Relaxed surfaces of CuAlHg2Se4 (I-42m)

Miller indices refer to the conventional cell with roughly a = 5.8 Å, c = 11.7 Å. A slab's termination, or an adsorbate's site, needn't be the most stable one. Unless it was free, the lattice is the bulk crystal's, which may come from another functional.

A (001) slab (3 Al, 3 Cu, 6 Hg and 12 Se atoms), relaxed in r2SCAN+rVV10 with the first 12 atoms held:
24
Lattice="5.7955 0 0 0 5.7955 0 0 0 30.2579" pbc="T T F"
Hg 2.898 0 11.316
Hg 0 2.898 11.316
Se 4.351 1.445 13.006
Se 1.445 4.351 13.006
Al 0 0 14.284
Cu 2.898 2.898 14.284
Se 1.445 1.445 15.562
Se 4.351 4.351 15.562
Hg 2.898 0 17.252
Hg 0 2.898 17.252
Se 4.342 1.453 18.942
Se 1.453 4.342 18.942
Se 4.344 1.451 7.151
Se 1.451 4.344 7.151
Cu 0 0 8.28
Al 2.898 2.898 8.323
Se 1.438 1.438 9.658
Se 4.357 4.357 9.658
Al 2.898 2.898 20.237
Cu 0 0 20.287
Se 1.46 1.46 21.506
Se 4.336 4.336 21.506
Hg 2.898 0 23.418
Hg 0 2.898 23.418

A (100) slab (4 Al, 4 Cu, 8 Hg and 16 Se atoms), relaxed in r2SCAN+rVV10:
32
Lattice="5.7955 0 0 0 11.8716 0 0 0 25.7224" pbc="T T F"
Se 2.016 1.624 6.868
Se 3.779 10.248 6.868
Al 2.898 0 8.33
Hg 0.162 1.895 8.408
Hg 5.634 9.976 8.408
Cu 2.898 5.936 9.789
Se 1.116 4.551 9.859
Se 4.679 7.321 9.859
Se 4.23 1.217 10.049
Se 1.566 10.654 10.049
Hg 2.859 3.242 11.306
Hg 2.937 8.63 11.306
Cu 0 0 11.468
Al 0 5.936 11.479
Se 1.508 1.34 12.788
Se 4.287 10.532 12.788
Se 4.406 4.596 12.934
Se 1.39 7.276 12.934
Al 2.898 0 14.244
Cu 2.898 5.936 14.254
Hg 5.757 2.694 14.417
Hg 0.039 9.178 14.417
Se 1.332 4.719 15.674
Se 4.463 7.153 15.674
Cu 0 0 15.934
Se 4.014 1.385 15.864
Se 1.781 10.487 15.864
Hg 3.059 4.04 17.314
Hg 2.736 7.831 17.314
Al 0 5.936 17.392
Se 4.914 4.312 18.855
Se 0.882 7.559 18.855
